Relaxed structures from a DFT study of Co(CO)4 adsorbed on Si-terminated CoSi2(111) precovered with 3.6 CO per nm²

They can include metastable forms and reference structures, such as a clean host or a free molecule. Learned potentials proposed many of the starting structures, and made any amorphous part.

A slab (C8Co37O8Si72), relaxed in rev-vdW-DF2 with the first 54 atoms held:
125
Lattice="11.3475 0 0 -5.6737 9.8272 0 0 0 30" pbc="T T F"
Si 0 2.184 6
Si 3.783 2.184 6
Si 7.565 2.184 6
Si -1.891 5.46 6
Si 1.891 5.46 6
Si 5.674 5.46 6
Si -3.782 8.735 6
Si 0 8.735 6
Si 3.783 8.735 6
Co 1.891 1.092 6.772
Co 5.674 1.092 6.772
Co 9.456 1.092 6.772
Co 0 4.368 6.772
Co 3.783 4.368 6.772
Co 7.565 4.368 6.772
Co -1.891 7.643 6.772
Co 1.891 7.643 6.772
Co 5.674 7.643 6.772
Si 0 0 7.544
Si 3.783 0 7.544
Si 7.565 0 7.544
Si -1.891 3.276 7.544
Si 1.891 3.276 7.544
Si 5.674 3.276 7.544
Si -3.783 6.552 7.544
Si 0 6.552 7.544
Si 3.783 6.552 7.544
Si 1.891 1.092 9.088
Si 5.674 1.092 9.088
Si 9.456 1.092 9.088
Si 0 4.368 9.088
Si 3.783 4.368 9.088
Si 7.565 4.368 9.088
Si -1.891 7.643 9.088
Si 1.891 7.643 9.088
Si 5.674 7.643 9.088
Co 0 0 9.861
Co 3.783 0 9.861
Co 7.565 0 9.861
Co -1.891 3.276 9.861
Co 1.891 3.276 9.861
Co 5.674 3.276 9.861
Co -3.783 6.552 9.861
Co 0 6.552 9.861
Co 3.783 6.552 9.861
Si 0 2.184 10.633
Si 3.783 2.184 10.633
Si 7.565 2.184 10.633
Si -1.891 5.46 10.633
Si 1.891 5.46 10.633
Si 5.674 5.46 10.633
Si -3.782 8.735 10.633
Si 0 8.735 10.633
Si 3.783 8.735 10.633
Si -0.02 0.042 12.157
Si 7.573 0.02 12.174
Si 1.89 3.273 12.163
Si 5.655 3.293 12.166
Si 9.442 3.264 12.167
Si 3.765 6.544 12.169
Si -3.775 6.56 12.159
Si -0.027 6.56 12.171
Si -1.92 9.82 12.156
Co 3.788 8.741 12.945
Co -0.008 8.759 12.933
Co 0.006 2.216 13.016
Co 3.771 2.159 12.975
Co 7.535 2.205 12.997
Co -1.904 5.437 12.985
Co 1.85 5.45 12.959
Co 5.687 5.482 12.974
Co -3.827 8.756 12.966
Si 3.767 4.375 13.644
Si -1.906 7.65 13.646
Si 1.873 1.1 13.726
Si 5.667 1.092 13.715
Si 9.444 1.103 13.706
Si 7.555 4.379 13.744
Si 1.877 7.648 13.677
Si 5.651 7.654 13.699
Si -0.019 4.383 13.752
Si 3.787 2.14 15.236
Si 1.806 5.474 15.249
Si 5.67 5.511 15.248
Si 3.777 8.714 15.213
Si -3.857 8.767 15.228
Si 0.018 8.774 15.207
Si 0.024 2.247 15.304
Si 7.516 2.199 15.283
Si -1.867 5.442 15.276
Co 3.774 4.379 15.914
Co -1.921 7.671 15.923
Co 9.439 1.118 16.025
Co 1.871 7.664 15.994
Co 1.878 1.083 16.323
Co 5.662 1.105 16.35
Co -0.01 4.408 16.391
Co 7.538 4.388 16.358
Co 5.649 7.651 16.365
Si 11.231 0.05 16.63
Si 5.543 3.344 16.623
Si 3.662 6.503 16.616
Si -3.717 6.622 16.575
Si -1.887 9.727 16.586
Si 9.454 3.217 16.687
Si 2.013 3.3 16.679
Si 1.967 9.772 16.665
Si -0.039 6.701 16.759
C 1.93 0.886 18.06
C 5.694 1.085 18.096
C 0.718 4.3 18.062
C 7.401 4.369 18.098
C 5.603 7.583 18.11
O 1.751 3.661 18.459
Co -0.382 5.536 18.866
O 1.951 0.771 19.216
O 5.699 1.068 19.259
O 7.313 4.361 19.259
C -1.734 6.672 19.259
O 5.575 7.54 19.27
C 0.967 6.451 19.584
O -2.529 7.393 19.67
C -0.905 4.264 20.027
O 1.837 7.002 20.092
O -1.178 3.458 20.796

A slab (C8Co37O8Si72), relaxed in rev-vdW-DF2 with the first 54 atoms held:
125
Lattice="11.3475 0 0 -5.6737 9.8272 0 0 0 30" pbc="T T F"
Si 0 2.184 6
Si 3.783 2.184 6
Si 7.565 2.184 6
Si -1.891 5.46 6
Si 1.891 5.46 6
Si 5.674 5.46 6
Si -3.782 8.735 6
Si 0 8.735 6
Si 3.783 8.735 6
Co 1.891 1.092 6.772
Co 5.674 1.092 6.772
Co 9.456 1.092 6.772
Co 0 4.368 6.772
Co 3.783 4.368 6.772
Co 7.565 4.368 6.772
Co -1.891 7.643 6.772
Co 1.891 7.643 6.772
Co 5.674 7.643 6.772
Si 0 0 7.544
Si 3.783 0 7.544
Si 7.565 0 7.544
Si -1.891 3.276 7.544
Si 1.891 3.276 7.544
Si 5.674 3.276 7.544
Si -3.783 6.552 7.544
Si 0 6.552 7.544
Si 3.783 6.552 7.544
Si 1.891 1.092 9.088
Si 5.674 1.092 9.088
Si 9.456 1.092 9.088
Si 0 4.368 9.088
Si 3.783 4.368 9.088
Si 7.565 4.368 9.088
Si -1.891 7.643 9.088
Si 1.891 7.643 9.088
Si 5.674 7.643 9.088
Co 0 0 9.861
Co 3.783 0 9.861
Co 7.565 0 9.861
Co -1.891 3.276 9.861
Co 1.891 3.276 9.861
Co 5.674 3.276 9.861
Co -3.783 6.552 9.861
Co 0 6.552 9.861
Co 3.783 6.552 9.861
Si 0 2.184 10.633
Si 3.783 2.184 10.633
Si 7.565 2.184 10.633
Si -1.891 5.46 10.633
Si 1.891 5.46 10.633
Si 5.674 5.46 10.633
Si -3.782 8.735 10.633
Si 0 8.735 10.633
Si 3.783 8.735 10.633
Si 7.56 0.014 12.175
Si 1.902 3.292 12.165
Si 5.643 3.291 12.17
Si 9.445 3.267 12.171
Si -3.795 6.58 12.155
Si -0.025 6.572 12.174
Si 3.783 6.55 12.154
Si -1.896 9.81 12.168
Si 5.64 9.814 12.153
Co 0.015 2.174 12.919
Co -1.923 5.46 12.941
Co 1.883 5.489 12.936
Co 3.773 2.164 12.983
Co 7.527 2.204 12.984
Co 5.68 5.484 12.986
Co 3.757 8.71 13.005
Co -3.821 8.751 12.994
Co 0.012 8.752 13.008
Si 9.451 1.1 13.646
Si -0.009 4.374 13.649
Si 1.878 1.097 13.7
Si 3.764 4.38 13.676
Si 7.548 4.387 13.715
Si 1.873 7.641 13.749
Si -1.905 7.651 13.691
Si 5.652 7.653 13.723
Si 5.66 1.097 13.756
Si 0.043 2.192 15.184
Si -1.922 5.434 15.218
Si 1.837 5.52 15.21
Si 3.733 2.166 15.255
Si 7.544 2.258 15.256
Si 5.683 5.523 15.263
Si 0.028 8.723 15.303
Si 3.745 8.703 15.291
Si -3.854 8.764 15.265
Co 9.461 1.125 15.921
Co -0.022 4.367 15.945
Co 3.758 4.381 15.977
Co -1.916 7.645 15.995
Co 5.659 1.118 16.324
Co 1.884 1.097 16.366
Co 7.54 4.387 16.352
Co 1.859 7.659 16.357
Co 5.641 7.66 16.405
Si 11.236 0.087 16.633
Si -1.803 3.234 16.624
Si 1.861 3.386 16.603
Si 5.566 3.359 16.595
Si -3.713 6.613 16.645
Si -1.907 9.73 16.607
Si 7.666 0.13 16.692
Si 3.727 6.449 16.691
Si -0.1 6.482 16.744
C 1.911 1.143 18.111
C 5.527 1.265 18.061
C 7.613 4.336 18.096
C 1.853 8.317 18.058
C 5.678 7.704 18.151
O 2.143 9.49 18.474
Co 1.128 6.811 18.845
O 5.439 1.357 19.217
C 0.684 5.101 19.235
O 1.928 1.163 19.273
O 7.647 4.315 19.259
O 5.715 7.733 19.312
C -0.302 7.64 19.518
O 0.382 4.08 19.668
O -1.193 8.165 20.02
C 2.421 6.853 20.083
O 3.185 6.895 20.938

A slab (C8Co37O8Si72), relaxed in rev-vdW-DF2 with the first 54 atoms held:
125
Lattice="11.3475 0 0 -5.6737 9.8272 0 0 0 30" pbc="T T F"
Si 0 2.184 6
Si 3.783 2.184 6
Si 7.565 2.184 6
Si -1.891 5.46 6
Si 1.891 5.46 6
Si 5.674 5.46 6
Si -3.782 8.735 6
Si 0 8.735 6
Si 3.783 8.735 6
Co 1.891 1.092 6.772
Co 5.674 1.092 6.772
Co 9.456 1.092 6.772
Co 0 4.368 6.772
Co 3.783 4.368 6.772
Co 7.565 4.368 6.772
Co -1.891 7.643 6.772
Co 1.891 7.643 6.772
Co 5.674 7.643 6.772
Si 0 0 7.544
Si 3.783 0 7.544
Si 7.565 0 7.544
Si -1.891 3.276 7.544
Si 1.891 3.276 7.544
Si 5.674 3.276 7.544
Si -3.783 6.552 7.544
Si 0 6.552 7.544
Si 3.783 6.552 7.544
Si 1.891 1.092 9.088
Si 5.674 1.092 9.088
Si 9.456 1.092 9.088
Si 0 4.368 9.088
Si 3.783 4.368 9.088
Si 7.565 4.368 9.088
Si -1.891 7.643 9.088
Si 1.891 7.643 9.088
Si 5.674 7.643 9.088
Co 0 0 9.861
Co 3.783 0 9.861
Co 7.565 0 9.861
Co -1.891 3.276 9.861
Co 1.891 3.276 9.861
Co 5.674 3.276 9.861
Co -3.783 6.552 9.861
Co 0 6.552 9.861
Co 3.783 6.552 9.861
Si 0 2.184 10.633
Si 3.783 2.184 10.633
Si 7.565 2.184 10.633
Si -1.891 5.46 10.633
Si 1.891 5.46 10.633
Si 5.674 5.46 10.633
Si -3.782 8.735 10.633
Si 0 8.735 10.633
Si 3.783 8.735 10.633
Si 3.794 0.011 12.167
Si 7.544 0.023 12.165
Si 1.905 3.297 12.159
Si 5.639 3.273 12.155
Si 9.449 3.267 12.17
Si 3.783 6.548 12.154
Si -0.005 6.563 12.183
Si 7.539 6.571 12.172
Si 5.641 9.813 12.158
Co 0.018 2.176 12.919
Co -1.917 5.459 12.942
Co -3.799 8.761 12.944
Co 3.77 2.188 13.043
Co 7.528 2.204 12.979
Co 5.66 5.45 12.987
Co 1.907 5.478 12.991
Co 3.737 8.723 12.959
Co 0.013 8.753 13.01
Si 9.452 1.097 13.643
Si 1.873 1.091 13.694
Si -0.008 4.371 13.653
Si 3.772 4.381 13.733
Si 7.55 4.384 13.704
Si -1.907 7.652 13.684
Si 5.653 7.657 13.691
Si 5.665 1.096 13.752
Si 1.875 7.644 13.754
Si 0.021 2.151 15.186
Si 7.584 2.238 15.237
Si -1.945 5.452 15.232
Si 3.717 8.74 15.234
Si -3.833 8.787 15.215
Si 3.718 2.173 15.306
Si 1.876 5.517 15.28
Si 5.669 5.5 15.257
Si 0.023 8.72 15.306
Co 9.461 1.121 15.934
Co -0.028 4.367 15.934
Co -1.922 7.645 15.983
Co 5.641 7.667 16.024
Co 5.663 1.115 16.334
Co 7.544 4.391 16.34
Co 1.874 1.099 16.38
Co 3.763 4.381 16.376
Co 1.85 7.65 16.375
Si 5.666 3.305 16.529
Si -1.802 3.229 16.63
Si 1.76 3.334 16.614
Si -1.921 9.716 16.627
Si 5.559 9.806 16.649
Si 7.677 0.12 16.712
Si 3.831 6.632 16.691
Si -3.8 6.683 16.655
Si -0.122 6.483 16.754
C 1.87 1.106 18.124
C 5.521 1.233 18.072
C 3.788 4.296 18.117
C 7.644 4.423 18.083
C 1.819 8.309 18.076
O 2.14 9.476 18.491
Co 1.032 6.837 18.87
O 5.424 1.327 19.226
O 7.692 4.437 19.245
O 1.873 1.111 19.286
O 3.821 4.227 19.277
C 0.613 5.126 19.269
C -0.404 7.675 19.521
O 0.328 4.096 19.694
O -1.303 8.192 20.015
C 2.322 6.927 20.108
O 3.114 7.026 20.932

A slab (C8Co37O8Si72), relaxed in rev-vdW-DF2 with the first 54 atoms held:
125
Lattice="11.3475 0 0 -5.6737 9.8272 0 0 0 30" pbc="T T F"
Si 0 2.184 6
Si 3.783 2.184 6
Si 7.565 2.184 6
Si -1.891 5.46 6
Si 1.891 5.46 6
Si 5.674 5.46 6
Si -3.782 8.735 6
Si 0 8.735 6
Si 3.783 8.735 6
Co 1.891 1.092 6.772
Co 5.674 1.092 6.772
Co 9.456 1.092 6.772
Co 0 4.368 6.772
Co 3.783 4.368 6.772
Co 7.565 4.368 6.772
Co -1.891 7.643 6.772
Co 1.891 7.643 6.772
Co 5.674 7.643 6.772
Si 0 0 7.544
Si 3.783 0 7.544
Si 7.565 0 7.544
Si -1.891 3.276 7.544
Si 1.891 3.276 7.544
Si 5.674 3.276 7.544
Si -3.783 6.552 7.544
Si 0 6.552 7.544
Si 3.783 6.552 7.544
Si 1.891 1.092 9.088
Si 5.674 1.092 9.088
Si 9.456 1.092 9.088
Si 0 4.368 9.088
Si 3.783 4.368 9.088
Si 7.565 4.368 9.088
Si -1.891 7.643 9.088
Si 1.891 7.643 9.088
Si 5.674 7.643 9.088
Co 0 0 9.861
Co 3.783 0 9.861
Co 7.565 0 9.861
Co -1.891 3.276 9.861
Co 1.891 3.276 9.861
Co 5.674 3.276 9.861
Co -3.783 6.552 9.861
Co 0 6.552 9.861
Co 3.783 6.552 9.861
Si 0 2.184 10.633
Si 3.783 2.184 10.633
Si 7.565 2.184 10.633
Si -1.891 5.46 10.633
Si 1.891 5.46 10.633
Si 5.674 5.46 10.633
Si -3.782 8.735 10.633
Si 0 8.735 10.633
Si 3.783 8.735 10.633
Si -0.016 0.028 12.156
Si 3.763 0.002 12.159
Si 7.577 0.02 12.165
Si 1.886 3.264 12.168
Si 5.686 3.296 12.167
Si 9.414 3.265 12.152
Si -3.779 6.547 12.157
Si -0.023 6.572 12.168
Si 3.768 6.556 12.183
Co 1.857 5.453 12.944
Co -3.811 8.735 12.936
Co -0.038 2.203 12.977
Co 3.803 2.182 12.95
Co -1.906 5.438 12.975
Co 5.685 5.479 12.988
Co -0.003 8.773 12.951
Co 3.794 8.754 12.987
Co 7.544 2.185 13.081
Si 1.883 1.107 13.653
Si 5.653 1.095 13.725
Si 9.448 1.099 13.745
Si -0.023 4.372 13.698
Si 3.768 4.372 13.676
Si 7.555 4.38 13.744
Si -1.899 7.653 13.65
Si 1.875 7.651 13.679
Si 5.667 7.655 13.72
Si 3.804 2.134 15.238
Si -0.008 2.219 15.248
Si 1.801 5.433 15.221
Si -1.887 5.474 15.246
Si -3.807 8.75 15.198
Si -0.053 8.816 15.239
Si 5.663 5.509 15.264
Si 3.795 8.741 15.264
Si 7.498 2.169 15.359
Co 1.87 1.103 15.947
Co -1.916 7.659 15.94
Co 3.749 4.375 15.977
Co 1.861 7.646 15.981
Co 9.457 1.093 16.375
Co -0.039 4.372 16.369
Co 7.543 4.412 16.373
Co 5.628 7.647 16.358
Co 5.684 1.122 16.479
Si 0.107 0.043 16.631
Si 1.958 3.226 16.637
Si 9.421 3.283 16.594
Si 5.55 3.356 16.647
Si 3.641 6.492 16.611
Si -3.717 6.665 16.624
Si -0.034 6.674 16.637
Si 1.875 9.712 16.658
Si -1.977 9.802 16.729
C 9.623 1.013 18.119
C 0.03 4.413 18.115
C 7.551 4.617 18.115
C 5.415 7.544 18.095
C 6.195 1.442 18.291
Co 4.59 0.469 18.818
O 7.064 1.961 18.918
O 5.266 7.479 19.244
C -2.541 9.36 19.155
O 9.768 0.956 19.269
O 0.054 4.43 19.275
O 7.569 4.786 19.263
O -3.464 8.766 19.516
C 3.998 1.967 19.603
C -0.002 9.162 19.691
O 3.583 2.894 20.144
O 0.651 8.438 20.301

A slab (C8Co37O8Si72), relaxed in rev-vdW-DF2 with the first 54 atoms held:
125
Lattice="11.3475 0 0 -5.6737 9.8272 0 0 0 30" pbc="T T F"
Si 0 2.184 6
Si 3.783 2.184 6
Si 7.565 2.184 6
Si -1.891 5.46 6
Si 1.891 5.46 6
Si 5.674 5.46 6
Si -3.782 8.735 6
Si 0 8.735 6
Si 3.783 8.735 6
Co 1.891 1.092 6.772
Co 5.674 1.092 6.772
Co 9.456 1.092 6.772
Co 0 4.368 6.772
Co 3.783 4.368 6.772
Co 7.565 4.368 6.772
Co -1.891 7.643 6.772
Co 1.891 7.643 6.772
Co 5.674 7.643 6.772
Si 0 0 7.544
Si 3.783 0 7.544
Si 7.565 0 7.544
Si -1.891 3.276 7.544
Si 1.891 3.276 7.544
Si 5.674 3.276 7.544
Si -3.783 6.552 7.544
Si 0 6.552 7.544
Si 3.783 6.552 7.544
Si 1.891 1.092 9.088
Si 5.674 1.092 9.088
Si 9.456 1.092 9.088
Si 0 4.368 9.088
Si 3.783 4.368 9.088
Si 7.565 4.368 9.088
Si -1.891 7.643 9.088
Si 1.891 7.643 9.088
Si 5.674 7.643 9.088
Co 0 0 9.861
Co 3.783 0 9.861
Co 7.565 0 9.861
Co -1.891 3.276 9.861
Co 1.891 3.276 9.861
Co 5.674 3.276 9.861
Co -3.783 6.552 9.861
Co 0 6.552 9.861
Co 3.783 6.552 9.861
Si 0 2.184 10.633
Si 3.783 2.184 10.633
Si 7.565 2.184 10.633
Si -1.891 5.46 10.633
Si 1.891 5.46 10.633
Si 5.674 5.46 10.633
Si -3.782 8.735 10.633
Si 0 8.735 10.633
Si 3.783 8.735 10.633
Si -0.02 0.045 12.154
Si 7.571 0.003 12.155
Si 1.876 3.258 12.176
Si 5.669 3.279 12.183
Si 9.447 3.26 12.168
Si -3.775 6.563 12.165
Si -0.011 6.57 12.161
Si 3.748 6.567 12.17
Si -1.922 9.822 12.156
Co -1.883 5.449 12.937
Co 5.668 5.491 12.926
Co -0.009 8.761 12.934
Co 3.771 2.156 12.983
Co 7.56 2.167 13.001
Co 1.85 5.448 12.959
Co -3.825 8.758 12.965
Co 3.784 8.76 12.993
Co -0.014 2.205 13.085
Si 3.771 4.376 13.642
Si -1.905 7.646 13.646
Si 1.877 1.096 13.746
Si 5.673 1.09 13.724
Si 7.557 4.378 13.682
Si 1.869 7.643 13.683
Si 5.653 7.652 13.691
Si 9.442 1.101 13.751
Si -0.02 4.39 13.754
Si -1.847 5.473 15.218
Si 5.657 5.529 15.2
Si -3.825 8.724 15.225
Si -0.012 8.762 15.196
Si 3.819 2.16 15.256
Si 7.54 2.179 15.292
Si 1.811 5.467 15.251
Si 3.748 8.729 15.258
Si -0.024 2.271 15.372
Co 3.784 4.383 15.913
Co -1.924 7.668 15.938
Co 7.547 4.396 15.985
Co 1.857 7.657 16.003
Co 1.878 1.083 16.331
Co 5.634 7.667 16.346
Co 5.661 1.114 16.358
Co 9.427 1.127 16.428
Co 0.003 4.405 16.399
Si 11.312 0.012 16.551
Si 5.649 3.425 16.64
Si -3.733 6.525 16.583
Si 3.665 6.485 16.621
Si -1.881 9.722 16.609
Si 2.033 3.304 16.685
Si 9.351 3.409 16.731
Si 1.857 9.724 16.673
Si -0.058 6.687 16.763
C 1.926 0.889 18.067
C 5.642 1.208 18.102
C 0.723 4.274 18.071
C 5.581 7.595 18.09
C 9.405 1.093 18.171
O 1.766 3.656 18.47
Co -0.428 5.466 18.867
O 1.932 0.768 19.223
C -1.853 6.516 19.241
O 9.401 1.054 19.333
O 5.628 1.245 19.265
O 5.538 7.565 19.25
C 0.868 6.476 19.556
O -2.698 7.178 19.651
C -0.847 4.244 20.116
O 1.697 7.085 20.068
O -1.05 3.517 20.98

A slab (C8Co37O8Si72), relaxed in rev-vdW-DF2 with the first 54 atoms held:
125
Lattice="11.3475 0 0 -5.6737 9.8272 0 0 0 30" pbc="T T F"
Si 0 2.184 6
Si 3.783 2.184 6
Si 7.565 2.184 6
Si -1.891 5.46 6
Si 1.891 5.46 6
Si 5.674 5.46 6
Si -3.782 8.735 6
Si 0 8.735 6
Si 3.783 8.735 6
Co 1.891 1.092 6.772
Co 5.674 1.092 6.772
Co 9.456 1.092 6.772
Co 0 4.368 6.772
Co 3.783 4.368 6.772
Co 7.565 4.368 6.772
Co -1.891 7.643 6.772
Co 1.891 7.643 6.772
Co 5.674 7.643 6.772
Si 0 0 7.544
Si 3.783 0 7.544
Si 7.565 0 7.544
Si -1.891 3.276 7.544
Si 1.891 3.276 7.544
Si 5.674 3.276 7.544
Si -3.783 6.552 7.544
Si 0 6.552 7.544
Si 3.783 6.552 7.544
Si 1.891 1.092 9.088
Si 5.674 1.092 9.088
Si 9.456 1.092 9.088
Si 0 4.368 9.088
Si 3.783 4.368 9.088
Si 7.565 4.368 9.088
Si -1.891 7.643 9.088
Si 1.891 7.643 9.088
Si 5.674 7.643 9.088
Co 0 0 9.861
Co 3.783 0 9.861
Co 7.565 0 9.861
Co -1.891 3.276 9.861
Co 1.891 3.276 9.861
Co 5.674 3.276 9.861
Co -3.783 6.552 9.861
Co 0 6.552 9.861
Co 3.783 6.552 9.861
Si 0 2.184 10.633
Si 3.783 2.184 10.633
Si 7.565 2.184 10.633
Si -1.891 5.46 10.633
Si 1.891 5.46 10.633
Si 5.674 5.46 10.633
Si -3.782 8.735 10.633
Si 0 8.735 10.633
Si 3.783 8.735 10.633
Si -0.007 0.028 12.167
Si 7.571 0.001 12.168
Si 1.905 3.267 12.165
Si 5.649 3.285 12.181
Si 9.442 3.26 12.178
Si 3.766 6.539 12.17
Si -3.776 6.56 12.181
Si -0.003 6.575 12.166
Si -1.921 9.825 12.165
Co -1.873 5.453 12.937
Co 1.869 5.451 12.944
Co 3.794 8.726 12.931
Co -0.007 8.767 12.938
Co 0.014 2.204 12.986
Co 3.776 2.159 12.998
Co 7.531 2.175 12.962
Co 5.668 5.476 12.956
Co -3.819 8.752 12.986
Si 5.662 1.099 13.746
Si 9.441 1.094 13.673
Si -0.004 4.379 13.718
Si 3.776 4.37 13.698
Si 7.559 4.371 13.681
Si -1.898 7.648 13.667
Si 1.882 7.647 13.673
Si 5.653 7.639 13.732
Si 1.885 1.103 13.756
Si -1.86 5.454 15.22
Si 1.843 5.472 15.216
Si 3.772 8.71 15.199
Si 0.01 8.778 15.203
Si -0.005 2.243 15.263
Si 3.821 2.189 15.298
Si 7.451 2.193 15.277
Si 5.662 5.479 15.265
Si -3.859 8.738 15.259
Co 9.425 1.109 15.959
Co 3.787 4.376 16
Co 7.566 4.394 15.972
Co -1.908 7.659 15.967
Co 1.872 7.657 15.998
Co 1.861 1.108 16.348
Co 5.64 7.667 16.332
Co 5.637 1.103 16.373
Co -0.009 4.387 16.35
Si 11.217 0.074 16.606
Si 9.354 3.247 16.595
Si 1.969 3.356 16.627
Si -3.723 6.527 16.604
Si 3.671 6.503 16.643
Si -1.929 9.734 16.575
Si 1.958 9.795 16.634
Si -0.019 6.674 16.651
Si 5.72 3.448 17.014
C 5.46 0.714 18.067
C 1.84 1.059 18.098
C -0.126 4.382 18.096
C 5.467 7.779 18.07
O 5.354 0.412 19.188
O 5.328 7.891 19.219
O 1.827 1.014 19.258
O -0.199 4.372 19.254
O 8.197 1.822 19.359
C 7.313 2.566 19.367
C 4.274 3.831 19.447
O 3.121 3.865 19.538
C 6.987 5.315 19.542
Co 6.043 3.789 19.556
O 7.717 6.196 19.691
C 5.948 3.553 21.319
O 5.877 3.385 22.452

A slab (C4Co36O4Si72), relaxed in rev-vdW-DF2 with the first 54 atoms held:
116
Lattice="11.3475 0 0 -5.6737 9.8272 0 0 0 30" pbc="T T F"
Si 0 2.184 6
Si 3.783 2.184 6
Si 7.565 2.184 6
Si -1.891 5.46 6
Si 1.891 5.46 6
Si 5.674 5.46 6
Si -3.782 8.735 6
Si 0 8.735 6
Si 3.783 8.735 6
Co 1.891 1.092 6.772
Co 5.674 1.092 6.772
Co 9.456 1.092 6.772
Co 0 4.368 6.772
Co 3.783 4.368 6.772
Co 7.565 4.368 6.772
Co -1.891 7.643 6.772
Co 1.891 7.643 6.772
Co 5.674 7.643 6.772
Si 0 0 7.544
Si 3.783 0 7.544
Si 7.565 0 7.544
Si -1.891 3.276 7.544
Si 1.891 3.276 7.544
Si 5.674 3.276 7.544
Si -3.783 6.552 7.544
Si 0 6.552 7.544
Si 3.783 6.552 7.544
Si 1.891 1.092 9.088
Si 5.674 1.092 9.088
Si 9.456 1.092 9.088
Si 0 4.368 9.088
Si 3.783 4.368 9.088
Si 7.565 4.368 9.088
Si -1.891 7.643 9.088
Si 1.891 7.643 9.088
Si 5.674 7.643 9.088
Co 0 0 9.861
Co 3.783 0 9.861
Co 7.565 0 9.861
Co -1.891 3.276 9.861
Co 1.891 3.276 9.861
Co 5.674 3.276 9.861
Co -3.783 6.552 9.861
Co 0 6.552 9.861
Co 3.783 6.552 9.861
Si 0 2.184 10.633
Si 3.783 2.184 10.633
Si 7.565 2.184 10.633
Si -1.891 5.46 10.633
Si 1.891 5.46 10.633
Si 5.674 5.46 10.633
Si -3.782 8.735 10.633
Si 0 8.735 10.633
Si 3.783 8.735 10.633
Si 3.757 -0.001 12.161
Si 7.566 0.021 12.178
Si 11.333 0.008 12.151
Si 1.894 3.274 12.167
Si 5.647 3.291 12.173
Si 9.438 3.264 12.178
Si 3.785 6.549 12.167
Si -3.795 6.573 12.161
Si -0.029 6.568 12.182
Co 0.005 2.178 12.948
Co -1.925 5.454 12.949
Co 1.88 5.466 12.91
Co 3.789 8.733 12.948
Co -0.013 8.767 12.949
Co 3.77 2.168 12.997
Co 7.53 2.203 13
Co 5.681 5.478 12.996
Co -3.817 8.755 12.991
Si 1.872 1.1 13.723
Si 5.655 1.099 13.748
Si 9.446 1.097 13.694
Si -0.014 4.374 13.676
Si 3.763 4.378 13.693
Si 7.549 4.379 13.748
Si -1.905 7.651 13.685
Si 1.878 7.651 13.677
Si 5.656 7.655 13.723
Si 0.024 2.199 15.22
Si -1.909 5.445 15.23
Si 1.843 5.487 15.172
Si 3.781 8.705 15.221
Si 0.002 8.758 15.231
Si 3.723 2.17 15.28
Si 7.53 2.203 15.292
Si 5.656 5.516 15.279
Si -3.85 8.774 15.265
Co 9.434 1.103 16.006
Co -0.027 4.379 16.002
Co 3.753 4.384 16.006
Co -1.915 7.656 15.992
Co 1.867 7.66 16.003
Co 1.87 1.104 16.372
Co 5.648 1.11 16.363
Co 7.536 4.379 16.362
Co 5.653 7.653 16.371
Si 11.232 0.064 16.647
Si 5.558 3.342 16.618
Si -3.71 6.611 16.631
Si -0.013 6.558 16.642
Si -1.909 9.734 16.632
Si -1.816 3.238 16.652
Si 1.856 3.411 16.67
Si 3.647 6.514 16.67
Si 1.96 9.78 16.653
C 1.885 1.147 18.118
C 5.688 1.114 18.11
C 7.557 4.337 18.109
C 5.634 7.608 18.117
O 5.703 1.124 19.271
O 1.893 1.161 19.279
O 7.558 4.315 19.271
O 5.633 7.584 19.279
